Relaxed point defects in MoSi2N4 (R3m)

Each is one defect in a periodic cell, named by the atoms that it adds and removes. Nearby atoms may have rearranged, and its site needn't be the most stable one. Unless it was free, the lattice is the bulk crystal's, which may come from another functional.

N in place of one Si atom (Mo12N49Si23, charge -4, atomic moments summing to 0.8 μB), loosely relaxed in r2SCAN+rVV10:
84
Lattice="-8.6727 5.0072 0 0 10.0144 0 -1.4455 -0.8345 -9.9336" pbc="T T T"
Mo -4.347 0.841 -9.931
Mo -5.794 3.355 -9.931
Mo -7.224 5.852 -9.928
N -1.45 9.172 -8.832
N -2.902 1.665 -8.676
N -7.242 4.191 -8.676
N -4.338 4.182 -8.715
N -1.453 4.163 -8.705
N -8.672 6.678 -8.674
N -5.773 6.703 -8.694
N -2.918 6.663 -8.677
N -7.23 9.195 -8.719
N -4.338 9.193 -8.685
N -8.659 11.678 -8.709
N -5.799 11.701 -8.691
Si -4.332 4.211 -6.983
Si -1.451 4.176 -6.968
Si -7.239 9.22 -6.985
Si -2.901 1.623 -6.895
Si -7.288 4.249 -6.9
Si -8.671 6.633 -6.894
Si -5.77 6.718 -6.947
Si -2.815 6.769 -6.895
N -1.448 7.836 -6.903
Si -4.283 9.254 -6.907
Si -5.801 11.723 -6.943
Si -8.755 11.78 -6.918
N -1.45 2.528 -6.464
N -4.362 2.57 -6.483
N -5.743 5.046 -6.485
N -2.888 5.02 -6.514
N -4.327 7.549 -6.451
N -7.21 7.58 -6.485
N -8.684 10.031 -6.529
N -5.827 10.052 -6.483
N -7.246 12.555 -6.458
N -8.511 5.133 -6.273
N -3.06 10.137 -6.279
N -1.448 7.053 -5.549
Si -1.448 7.492 -3.917
N -1.453 0.85 -3.489
N -5.79 3.348 -3.469
N -2.899 3.344 -3.465
N -7.214 5.858 -3.476
N -4.327 5.851 -3.474
N -8.67 8.347 -3.463
N -5.78 8.353 -3.472
N -2.911 8.367 -3.525
N -7.241 10.853 -3.479
N -4.35 10.864 -3.461
N -8.653 13.371 -3.545
N -1.447 5.802 -3.433
Si -4.346 2.512 -2.976
Si -1.45 2.505 -2.981
Si -8.68 5.004 -3.037
Si -5.781 5.02 -2.982
Si -2.886 5.018 -2.956
Si -7.223 7.515 -2.975
Si -4.314 7.524 -2.98
Si -8.683 10.022 -2.956
Si -5.789 10.024 -2.987
Si -2.887 10.012 -3.004
Si -7.258 12.529 -2.986
N -4.345 2.521 -1.254
N -1.453 2.499 -1.254
N -8.675 5.004 -1.313
N -5.779 5.025 -1.256
N -7.224 7.512 -1.251
N -4.329 7.53 -1.262
N -5.794 10.019 -1.263
N -2.897 10.021 -1.272
N -7.247 12.524 -1.269
N -2.898 5.004 -1.246
N -1.449 7.509 -1.199
N -8.675 10.005 -1.245
Mo -0.002 1.655 0
Mo -7.243 4.184 -0.019
Mo -1.453 4.164 -0.003
Mo -2.872 6.694 -0.013
Mo -0.027 6.683 -0.003
Mo -7.228 9.177 -0.002
Mo -4.336 9.198 -0.012
Mo -1.441 9.163 -0.02
Mo -5.793 11.69 -0.017

N in place of one Mo atom (Mo11N49Si24, charge -6, atomic moments summing to 0.8 μB), loosely relaxed in r2SCAN+rVV10:
84
Lattice="-8.6727 5.0072 0 0 10.0144 0 -1.4455 -0.8345 -9.9336" pbc="T T T"
Mo -8.666 3.38 -9.893
Mo -5.766 3.371 -9.905
Mo -2.889 3.351 -9.915
Mo -10.084 5.844 -9.884
Mo -7.196 5.874 -9.912
Mo -8.689 8.379 -9.905
Mo -5.794 8.391 -9.894
Mo -7.262 10.881 -9.913
Mo -4.375 10.853 -9.887
N -4.32 4.203 -8.662
N -1.46 4.204 -8.658
N -5.766 6.706 -8.663
N -2.89 6.682 -8.713
N -8.693 11.715 -8.657
N -2.892 1.688 -8.649
N -7.194 4.209 -8.64
N -8.648 6.722 -8.638
N -7.26 9.219 -8.639
N -1.359 9.247 -8.64
N -4.429 9.253 -8.638
N -5.807 11.725 -8.64
Si -2.892 6.725 -7.053
Si -5.765 6.714 -6.957
Si -4.339 9.216 -6.985
Si -1.438 9.219 -6.987
Si -8.687 11.724 -6.951
Si -2.889 1.688 -6.948
Si -7.227 4.215 -6.928
Si -4.324 4.21 -6.95
Si -1.456 4.211 -6.946
Si -8.662 6.706 -6.927
Si -7.224 9.223 -6.93
Si -5.788 11.711 -6.932
N -4.333 7.54 -6.455
N -4.336 2.537 -6.429
N -1.441 2.538 -6.427
N -5.768 5.042 -6.427
N -2.89 5.041 -6.421
N -8.652 5.054 -6.387
N -7.212 7.549 -6.424
N -1.451 7.543 -6.441
N -2.888 10.047 -6.433
N -8.681 10.05 -6.423
N -5.799 10.06 -6.376
N -7.233 12.553 -6.436
N -3.02 8.215 -3.685
N -8.546 13.222 -3.686
N -1.444 5.745 -3.554
N -5.741 3.268 -3.457
N -4.351 5.753 -3.465
N -5.824 8.275 -3.452
N -7.214 10.761 -3.468
N -1.445 0.777 -3.429
N -2.885 3.265 -3.441
N -7.244 5.752 -3.432
N -8.679 8.272 -3.442
N -4.318 10.759 -3.437
Si -1.447 7.498 -3.176
Si -2.885 4.949 -2.973
Si -4.359 7.437 -3.007
Si -8.678 9.956 -2.972
Si -7.206 12.445 -3.006
Si -4.316 2.402 -2.932
Si -1.446 2.409 -2.927
Si -5.804 4.94 -2.942
Si -7.248 7.41 -2.927
Si -5.759 9.949 -2.948
Si -8.785 4.792 -2.775
Si -2.781 9.799 -2.777
N -1.447 8.857 -1.994
N -1.445 7.527 -1.408
N -2.874 5.013 -1.253
N -4.326 7.542 -1.269
N -8.687 10.02 -1.253
N -7.239 12.552 -1.272
N -4.358 2.537 -1.212
N -1.446 2.477 -1.207
N -5.742 5.012 -1.218
N -8.433 5.171 -1.158
N -7.211 7.542 -1.207
N -5.823 10.026 -1.222
N -3.131 10.179 -1.158
Mo -2.876 6.729 -0.003
Mo -0.012 6.729 -0.003

Si in place of one N atom (Mo12N47Si25, charge -2, atomic moments summing to 0.5 μB), loosely relaxed in r2SCAN+rVV10:
84
Lattice="-8.6727 5.0072 0 0 10.0144 0 -1.4455 -0.8345 -9.9336" pbc="T T T"
N -2.909 1.679 -8.691
N -7.211 4.183 -8.69
N -4.337 4.173 -8.712
N -1.445 4.161 -8.707
N -8.656 6.684 -8.69
N -5.774 6.68 -8.708
N -2.89 6.655 -8.694
N -7.227 9.178 -8.712
N -4.354 9.19 -8.694
N -8.673 11.661 -8.691
N -5.792 11.688 -8.707
Si -1.447 9.178 -8.391
Si -2.918 1.666 -6.95
Si -4.334 4.174 -6.985
Si -1.443 4.153 -6.974
Si -5.764 6.686 -6.975
Si -2.871 6.654 -6.953
Si -7.225 9.18 -6.985
Si -4.345 9.207 -6.953
Si -8.688 11.66 -6.95
Si -5.797 11.694 -6.974
Si -7.215 4.2 -6.949
Si -8.643 6.672 -6.949
N -4.364 2.528 -6.475
N -1.443 2.486 -6.472
N -5.746 5.022 -6.475
N -2.893 4.97 -6.477
N -7.196 7.533 -6.475
N -4.318 7.52 -6.475
N -8.665 9.977 -6.475
N -5.813 10.03 -6.477
N -7.24 12.527 -6.472
N -8.517 5.096 -6.275
N -1.442 7.331 -6.277
N -3.044 10.106 -6.277
Si -1.443 9.18 -6.166
N -1.448 0.842 -3.487
N -5.787 3.34 -3.497
N -2.9 3.339 -3.511
N -7.222 5.844 -3.49
N -4.331 5.846 -3.512
N -1.444 5.827 -3.499
N -8.673 8.339 -3.497
N -5.775 8.347 -3.512
N -2.893 8.343 -3.481
N -7.23 10.839 -3.511
N -4.347 10.856 -3.499
N -8.667 13.345 -3.487
Si -4.342 2.506 -3.002
Si -1.454 2.508 -2.999
Si -8.671 5.007 -2.991
Si -5.778 5.012 -3.003
Si -2.892 5.005 -3.01
Si -7.22 7.51 -3.003
Si -4.337 7.51 -2.999
Si -1.443 7.5 -3.004
Si -8.673 10.007 -3.002
Si -5.783 10.013 -3.01
Si -2.898 10.021 -3.004
Si -7.227 12.507 -2.999
N -4.345 2.51 -1.273
N -1.491 2.521 -1.282
N -8.673 5.006 -1.273
N -5.747 5.036 -1.285
N -2.895 5.005 -1.28
N -7.184 7.525 -1.285
N -4.334 7.511 -1.272
N -1.435 7.462 -1.284
N -8.671 10.003 -1.273
N -5.785 10.011 -1.28
N -2.927 10.046 -1.284
N -7.235 12.469 -1.283
Mo -7.179 4.143 -0.058
Mo -8.673 6.732 -0.058
Mo -1.495 9.151 -0.059
Mo -2.904 1.676 -0.02
Mo -4.334 4.178 -0.023
Mo -1.454 4.173 -0.024
Mo -5.774 6.68 -0.019
Mo -2.889 6.669 -0.026
Mo -7.22 9.178 -0.023
Mo -4.341 9.184 -0.026
Mo -8.672 11.667 -0.02
Mo -5.785 11.675 -0.024
